Relaxed structures: Pm-3m TiIr3(100) on P63/mmc GaSe(0001)

5 cells of TiIr3(100) on 6 of GaSe(0001), with [010] along [11-20]; the film is strained by +1.7% and −2.2% in the plane and +0.3% along its normal. The learned potential PET-MAD placed the film on the substrate, for up to three pairs of terminations. DFT then relaxed up to 6 Å on each side of the interface, with the rest of the substrate held and the rest of the film rigid, and the same atoms of each slab alone.

The interface (36 Ga, 45 Ir, 36 Se and 15 Ti atoms), relaxed in r2SCAN+rVV10:
132
Lattice="3.7575 0 0 0 19.5245 0 0 0 46.08" pbc="T T F"
Se 3.757 2.173 6.657
Se 1.878 5.427 6.657
Se 3.757 8.681 6.657
Se 1.878 11.935 6.657
Se 3.757 15.189 6.657
Se 1.878 18.443 6.657
Ga 1.877 1.087 7.821
Ga 3.755 4.341 7.821
Ga 1.877 7.596 7.821
Ga 3.755 10.85 7.821
Ga 1.877 14.104 7.821
Ga 3.755 17.358 7.821
Ga 1.88 1.085 10.261
Ga 0.001 4.339 10.261
Ga 1.88 7.593 10.261
Ga 0.001 10.847 10.261
Ga 1.88 14.101 10.261
Ga 0.001 17.355 10.261
Se 0 2.169 11.423
Se 1.879 5.423 11.423
Se 0 8.678 11.423
Se 1.879 11.932 11.423
Se 0 15.186 11.423
Se 1.879 18.44 11.423
Se 1.879 1.085 14.682
Se 0 4.339 14.682
Se 1.879 7.593 14.682
Se 0 10.847 14.682
Se 1.879 14.101 14.682
Se 0 17.355 14.682
Ga 0 2.169 15.842
Ga 1.879 5.423 15.842
Ga 0 8.678 15.842
Ga 1.879 11.932 15.842
Ga 0 15.186 15.842
Ga 1.879 18.44 15.842
Ga 0 2.169 18.275
Ga 1.879 5.423 18.275
Ga 0 8.678 18.275
Ga 1.879 11.932 18.275
Ga 0 15.186 18.275
Ga 1.879 18.44 18.275
Se 1.879 1.085 19.434
Se 0 4.339 19.434
Se 1.879 7.593 19.434
Se 0 10.847 19.434
Se 1.879 14.101 19.434
Se 0 17.355 19.434
Se 0 2.169 22.694
Se 1.879 5.423 22.694
Se 0 8.678 22.694
Se 1.879 11.932 22.694
Se 0 15.186 22.694
Se 1.879 18.44 22.694
Ga 1.869 7.592 23.813
Ga 0.002 10.851 23.818
Ga 1.893 1.088 23.872
Ga 3.756 4.349 23.883
Ga 1.895 14.091 23.881
Ga 3.744 17.347 23.861
Ga 1.833 7.562 26.217
Ga 3.645 10.816 26.223
Ga 2.115 1.109 26.341
Ga 3.748 17.278 26.332
Ga 3.661 4.371 26.377
Ga 2.058 13.96 26.37
Se 3.687 8.662 27.354
Se 1.818 18.42 27.534
Se 1.79 11.719 27.598
Se 0.225 15.056 27.638
Se 0.364 2.265 27.668
Se 1.696 5.578 27.683
Ir 1.268 10.717 29.844
Ir 1.203 2.854 29.884
Ir 1.247 6.742 29.858
Ir 1.18 14.622 29.871
Ir 1.25 18.5 29.861
Ti 3.106 0.898 30.004
Ti 3.098 4.785 30.002
Ti 3.149 8.738 29.952
Ti 3.101 12.671 30.019
Ti 3.094 16.572 30.015
Ir 3.119 6.772 31.742
Ir 1.256 8.735 31.724
Ir 3.125 10.692 31.742
Ir 1.224 0.912 31.785
Ir 3.09 2.855 31.77
Ir 1.22 4.812 31.778
Ir 1.22 12.655 31.771
Ir 3.082 14.614 31.766
Ir 1.221 16.555 31.791
Ir 3.117 18.496 31.769
Ir 1.228 2.878 33.73
Ti 3.105 4.833 33.75
Ir 1.231 6.784 33.717
Ti 3.115 8.732 33.732
Ir 1.231 10.684 33.716
Ir 1.227 14.589 33.729
Ir 1.224 18.496 33.735
Ti 3.106 0.922 33.759
Ti 3.104 12.634 33.751
Ti 3.103 16.547 33.761
Ir 1.227 0.924 35.629
Ir 3.107 2.876 35.641
Ir 1.227 4.829 35.629
Ir 3.107 6.781 35.641
Ir 1.227 8.734 35.629
Ir 3.107 10.686 35.641
Ir 1.227 12.639 35.629
Ir 3.107 14.591 35.641
Ir 1.227 16.544 35.629
Ir 3.107 18.496 35.641
Ti 3.107 0.927 37.562
Ir 1.228 2.876 37.585
Ti 3.107 4.832 37.562
Ir 1.228 6.781 37.585
Ti 3.107 8.736 37.562
Ir 1.228 10.685 37.585
Ti 3.107 12.641 37.562
Ir 1.228 14.59 37.585
Ti 3.107 16.546 37.562
Ir 1.228 18.495 37.585
Ir 1.232 0.923 39.385
Ir 3.108 2.877 39.41
Ir 1.232 4.828 39.385
Ir 3.108 6.782 39.41
Ir 1.232 8.733 39.385
Ir 3.108 10.687 39.41
Ir 1.232 12.638 39.385
Ir 3.108 14.592 39.41
Ir 1.232 16.543 39.385
Ir 3.108 18.497 39.41

The strained slab of Pm-3m TiIr3(100) alone (45 Ir and 15 Ti atoms), relaxed in r2SCAN+rVV10:
60
Lattice="3.7575 0 0 0 19.5245 0 0 0 23.04" pbc="T T F"
Ir 1.228 2.869 6.772
Ir 1.228 6.773 6.772
Ir 1.228 10.679 6.772
Ir 1.228 14.583 6.772
Ir 1.228 18.488 6.772
Ti 3.106 0.919 6.878
Ti 3.106 4.824 6.878
Ti 3.106 8.729 6.878
Ti 3.106 12.634 6.878
Ti 3.106 16.539 6.878
Ir 1.227 0.917 8.663
Ir 3.106 2.87 8.653
Ir 1.227 4.822 8.663
Ir 3.106 6.775 8.653
Ir 1.227 8.727 8.663
Ir 3.106 10.68 8.653
Ir 1.227 12.632 8.663
Ir 3.106 14.585 8.653
Ir 1.227 16.537 8.663
Ir 3.106 18.49 8.653
Ti 3.106 0.919 10.631
Ir 1.228 2.87 10.598
Ti 3.106 4.824 10.631
Ir 1.228 6.775 10.598
Ti 3.106 8.729 10.631
Ir 1.228 10.68 10.598
Ti 3.106 12.633 10.631
Ir 1.228 14.585 10.598
Ti 3.106 16.538 10.631
Ir 1.228 18.49 10.598
Ir 1.226 0.918 12.512
Ir 3.106 2.87 12.524
Ir 1.226 4.823 12.512
Ir 3.106 6.775 12.524
Ir 1.226 8.728 12.512
Ir 3.106 10.68 12.524
Ir 1.226 12.633 12.512
Ir 3.106 14.585 12.524
Ir 1.226 16.538 12.512
Ir 3.106 18.49 12.524
Ti 3.107 0.921 14.444
Ti 3.107 4.825 14.444
Ti 3.107 8.73 14.444
Ti 3.107 12.635 14.444
Ti 3.107 16.54 14.444
Ir 1.227 2.87 14.467
Ir 1.227 6.774 14.467
Ir 1.227 10.679 14.467
Ir 1.227 14.584 14.467
Ir 1.227 18.489 14.467
Ir 1.232 0.917 16.268
Ir 3.107 2.871 16.292
Ir 1.232 4.822 16.268
Ir 3.107 6.776 16.292
Ir 1.232 8.727 16.268
Ir 3.107 10.681 16.292
Ir 1.232 12.632 16.268
Ir 3.107 14.586 16.292
Ir 1.232 16.536 16.268
Ir 3.107 18.491 16.292

The interface (36 Ga, 45 Ir, 36 Se and 15 Ti atoms), relaxed in r2SCAN+rVV10:
132
Lattice="3.7575 0 0 0 19.5245 0 0 0 46.08" pbc="T T F"
Se 3.757 2.173 6.694
Se 1.878 5.427 6.694
Se 3.757 8.681 6.694
Se 1.878 11.935 6.694
Se 3.757 15.189 6.694
Se 1.878 18.443 6.694
Ga 1.877 1.087 7.858
Ga 3.755 4.341 7.858
Ga 1.877 7.596 7.858
Ga 3.755 10.85 7.858
Ga 1.877 14.104 7.858
Ga 3.755 17.358 7.858
Ga 1.88 1.085 10.298
Ga 0.001 4.339 10.298
Ga 1.88 7.593 10.298
Ga 0.001 10.847 10.298
Ga 1.88 14.101 10.298
Ga 0.001 17.355 10.298
Se 0 2.169 11.46
Se 1.879 5.423 11.46
Se 0 8.678 11.46
Se 1.879 11.932 11.46
Se 0 15.186 11.46
Se 1.879 18.44 11.46
Se 1.879 1.085 14.719
Se 0 4.339 14.719
Se 1.879 7.593 14.719
Se 0 10.847 14.719
Se 1.879 14.101 14.719
Se 0 17.355 14.719
Ga 0 2.169 15.879
Ga 1.879 5.423 15.879
Ga 0 8.678 15.879
Ga 1.879 11.932 15.879
Ga 0 15.186 15.879
Ga 1.879 18.44 15.879
Ga 0 2.169 18.312
Ga 1.879 5.423 18.312
Ga 0 8.678 18.312
Ga 1.879 11.932 18.312
Ga 0 15.186 18.312
Ga 1.879 18.44 18.312
Se 1.879 1.085 19.471
Se 0 4.339 19.471
Se 1.879 7.593 19.471
Se 0 10.847 19.471
Se 1.879 14.101 19.471
Se 0 17.355 19.471
Se 0 2.169 22.731
Se 1.879 5.423 22.731
Se 0 8.678 22.731
Se 1.879 11.932 22.731
Se 0 15.186 22.731
Se 1.879 18.44 22.731
Ga 1.882 1.089 23.904
Ga 3.752 4.337 23.868
Ga 1.878 7.598 23.874
Ga 0.005 10.847 23.906
Ga 1.868 14.09 23.877
Ga 0.006 17.359 23.886
Ga 3.721 4.315 26.291
Ga 1.916 7.613 26.298
Ga 1.833 14.046 26.316
Ga 0.007 17.416 26.339
Ga 1.926 1.12 26.371
Ga 0.002 10.806 26.376
Se 1.806 5.427 27.452
Se 3.669 15.194 27.46
Se 0.04 2.22 27.614
Se 0.09 8.619 27.605
Se 1.871 11.92 27.636
Se 1.948 18.457 27.629
Ir 1.092 1.476 29.908
Ir 2.988 3.413 29.869
Ir 1.199 5.411 29.868
Ir 3.006 7.386 29.873
Ir 1.105 9.339 29.907
Ir 3.024 11.283 29.878
Ir 1.133 13.238 29.88
Ir 3.019 15.177 29.852
Ir 1.15 17.099 29.879
Ir 3.024 19.059 29.881
Ti 3.004 1.527 31.739
Ir 1.133 3.477 31.725
Ti 3.039 5.413 31.708
Ir 1.134 7.344 31.733
Ti 3.004 9.29 31.735
Ir 1.127 11.257 31.734
Ti 3.011 13.204 31.733
Ir 1.152 15.17 31.718
Ti 3.009 17.136 31.737
Ir 1.124 19.082 31.731
Ir 1.133 1.504 33.674
Ir 3.013 3.454 33.678
Ir 1.132 5.407 33.675
Ir 3.014 7.363 33.678
Ir 1.133 9.312 33.674
Ir 3.012 11.271 33.68
Ir 1.135 13.218 33.673
Ir 3.012 15.17 33.68
Ir 1.135 17.122 33.673
Ir 3.012 19.069 33.681
Ti 3.011 1.504 35.541
Ti 3.011 5.409 35.541
Ti 3.011 9.314 35.541
Ti 3.011 13.219 35.541
Ti 3.011 17.124 35.541
Ir 1.133 3.455 35.6
Ir 1.133 7.36 35.6
Ir 1.133 11.265 35.6
Ir 1.133 15.17 35.6
Ir 1.133 19.075 35.6
Ir 1.135 1.503 37.519
Ir 3.016 3.453 37.536
Ir 1.135 5.408 37.519
Ir 3.016 7.358 37.536
Ir 1.135 9.313 37.519
Ir 3.016 11.263 37.536
Ir 1.135 13.218 37.519
Ir 3.016 15.168 37.536
Ir 1.135 17.123 37.519
Ir 3.016 19.073 37.536
Ti 3.016 1.504 39.327
Ti 3.016 5.409 39.327
Ti 3.016 9.314 39.327
Ti 3.016 13.219 39.327
Ti 3.016 17.124 39.327
Ir 1.138 3.453 39.434
Ir 1.138 7.358 39.434
Ir 1.138 11.262 39.434
Ir 1.138 15.167 39.434
Ir 1.138 19.072 39.434

The strained slab of Pm-3m TiIr3(100) alone (45 Ir and 15 Ti atoms), relaxed in r2SCAN+rVV10:
60
Lattice="3.7575 0 0 0 19.5245 0 0 0 23.04" pbc="T T F"
Ir 1.121 1.503 6.746
Ir 2.999 3.456 6.731
Ir 1.121 5.408 6.746
Ir 2.999 7.361 6.731
Ir 1.121 9.313 6.746
Ir 2.999 11.266 6.731
Ir 1.121 13.218 6.746
Ir 2.999 15.171 6.731
Ir 1.121 17.123 6.746
Ir 2.999 19.076 6.731
Ti 2.999 1.504 8.587
Ir 1.121 3.456 8.586
Ti 2.999 5.409 8.587
Ir 1.121 7.361 8.586
Ti 2.999 9.314 8.587
Ir 1.121 11.266 8.586
Ti 2.999 13.219 8.587
Ir 1.121 15.171 8.586
Ti 2.999 17.124 8.587
Ir 1.121 19.075 8.586
Ir 1.121 1.503 10.526
Ir 2.999 3.456 10.527
Ir 1.121 5.408 10.526
Ir 2.999 7.361 10.527
Ir 1.121 9.313 10.526
Ir 2.999 11.266 10.527
Ir 1.121 13.218 10.526
Ir 2.999 15.171 10.527
Ir 1.121 17.123 10.526
Ir 2.999 19.076 10.527
Ti 2.998 1.505 12.399
Ti 2.998 5.41 12.399
Ti 2.998 9.314 12.399
Ti 2.998 13.219 12.399
Ti 2.998 17.124 12.399
Ir 1.121 3.455 12.459
Ir 1.121 7.36 12.459
Ir 1.121 11.265 12.459
Ir 1.121 15.17 12.459
Ir 1.121 19.075 12.459
Ir 1.123 1.504 14.377
Ir 3.003 3.454 14.395
Ir 1.123 5.409 14.377
Ir 3.003 7.359 14.395
Ir 1.123 9.314 14.377
Ir 3.003 11.263 14.395
Ir 1.123 13.219 14.377
Ir 3.003 15.168 14.395
Ir 1.123 17.123 14.377
Ir 3.003 19.073 14.395
Ti 3.004 1.504 16.185
Ti 3.004 5.409 16.185
Ti 3.004 9.314 16.185
Ti 3.004 13.219 16.185
Ti 3.004 17.124 16.185
Ir 1.125 3.453 16.292
Ir 1.125 7.358 16.292
Ir 1.125 11.263 16.292
Ir 1.125 15.168 16.292
Ir 1.125 19.073 16.292
